Relaxed surfaces of Rb2NaBiSe4 (I-42m)

Miller indices refer to the conventional cell with roughly a = 8.3 Å, c = 7.4 Å. A slab's termination, or an adsorbate's site, needn't be the most stable one. Unless it was free, the lattice is the bulk crystal's, which may come from another functional.

A (101) slab with H added as an adsorbate (4 Bi, 1 H, 4 Na, 8 Rb and 16 Se atoms, net moment 1 μB), relaxed in r2SCAN+rVV10 with the first 18 atoms held:
33
Lattice="8.2771 0 0 0 11.093 0 0 0 26.9213" pbc="T T F"
Rb 3.319 0.026 6.744
Se 5.432 2.508 7.506
Se 1.893 7.859 7.517
Na 5.389 5.574 7.594
Se 6.56 0.503 8.153
Se 2.722 5.835 8.558
Rb 8.275 3.393 9.395
Bi 0.088 8.787 9.383
Bi 3.83 3.16 9.683
Se 6.899 6.607 9.674
Rb 4.322 8.966 9.71
Se 2.516 0.887 9.838
Se 5.599 3.12 11.614
Se 1.46 8.666 11.614
Rb 0 0.63 12.211
Na 4.139 0.63 12.211
Na 0 6.176 12.211
Rb 4.139 6.176 12.211
Se 1.555 3.794 12.724
Se 5.642 9.337 12.8
Se 2.727 0.326 14.729
Rb 0.179 9.076 14.676
Se 6.86 5.863 14.806
Bi 0.015 3.619 14.894
Rb 4.218 3.506 14.964
Bi 4.61 9.63 15.197
Se 2.919 7.263 15.333
Se 6.674 0.746 16.075
H 3.782 6.723 16.387
Se 1.557 3.915 17.022
Na 1.5 1.134 17.185
Rb 0.156 6.809 17.625
Se 7.602 10.462 17.712

A (101) slab (4 Bi, 4 Na, 8 Rb and 16 Se atoms), relaxed in r2SCAN+rVV10 with the first 18 atoms held:
32
Lattice="8.2771 0 0 0 11.093 0 0 0 26.9213" pbc="T T F"
Rb 3.319 0.026 6.744
Se 5.432 2.508 7.506
Se 1.893 7.859 7.517
Na 5.389 5.574 7.594
Se 6.56 0.503 8.153
Se 2.722 5.835 8.558
Rb 8.275 3.393 9.395
Bi 0.088 8.787 9.383
Bi 3.83 3.16 9.683
Se 6.899 6.607 9.674
Rb 4.322 8.966 9.71
Se 2.516 0.887 9.838
Se 5.599 3.12 11.614
Se 1.46 8.666 11.614
Rb 0 0.63 12.211
Na 4.139 0.63 12.211
Na 0 6.176 12.211
Rb 4.139 6.176 12.211
Se 1.574 3.788 12.703
Se 5.673 9.315 12.846
Se 2.653 0.372 14.731
Bi 8.125 3.525 14.721
Se 6.865 5.849 14.737
Rb 0.197 8.913 14.749
Rb 4.127 3.633 15.051
Bi 4.268 9.425 15.052
Se 3.073 7.221 15.648
Se 5.736 10.913 16.849
Se 1.336 3.669 16.921
Na 1.19 0.875 17.191
Rb 8.273 6.517 17.739
Se 7.539 9.906 17.912
